Zr4RuNi (P4/mmm)

Zr4RuNi was derived from Zr4RuPd (P4/mmm; itself a constructed crystal) by replacing Pd by Ni.

VASP relaxed the cell in r2SCAN, with PBE PAW potentials (Ni, Zr_sv, Ru_pv), a 450 eV cutoff, Gaussian smearing of 0.1 eV. That geometry also served for RPA@r2SCAN (VASP). A copy was also relaxed with PBEsol (VASP) and the machine-learned potential PET-OMat-S.

Computing times, on virtual CPUs of a shared AMD EPYC server
Method | k-points | One run
r2SCAN (VASP) | 11×11×4 | not given
r2SCAN (GPAW) | 11×11×4 | 2.4 min on 8 CPUs
PBEsol (VASP) | 11×11×4 | not given
mBEEF (VASP) | 11×11×4 | not given
RPA@r2SCAN (VASP) | n/a | not given
PET-OMat-S | n/a | under 1 s on 1 CPU
One run is the wall time to compute the 6-atom cell from scratch, at fixed geometry with those k-points, plus any analysis of its bands, orbitals and charges, which differs between methods. The RPA's time for a cell covers about twenty starts of its program, on the primitive cell and several k-meshes, which count as one run.

The properties listed below are for a state with no moment on Ni. The RPA's numerical error is about 5 meV per atom in a crystal with a clear gap and 15 in one without, or at times three times that, so it doesn't resolve smaller differences. Its formation energies count from magnetic elements whose own energies can be 0.1 to 0.2 eV per atom off. The density of states is a broadened average over interpolated bands, and can be 20% or more from the value at the Fermi level itself.

The crystal is tetragonal (P4/mmm). Its primitive cell in extended XYZ format, in Å:
6
Lattice="3.2628 0 0 0 3.2628 0 0 0 10.5841" pbc="T T T"
Zr 0 0 3.709
Zr 0 0 6.875
Zr 1.631 1.631 1.627
Zr 1.631 1.631 8.957
Ru 0 0 0
Ni 1.631 1.631 5.292

Property | Method and value
Formation energy (eV/atom) | r2SCAN gives −0.346, PBEsol gives −0.334, RPA@r2SCAN gives −0.325, PET-OMat-S gives −0.337
Volume per atom (Å³) | r2SCAN gives 18.78, PBEsol gives 18.21, PET-OMat-S gives 18.88
Bulk modulus (GPa) | PET-OMat-S gives 123
Density of states at E_F (states/eV per atom) | r2SCAN gives 0.87, PBEsol gives 0.93

It has no band gap in r2SCAN.

At 0 K, PET-OMat-S finds no imaginary vibration in a supercell of 24 atoms.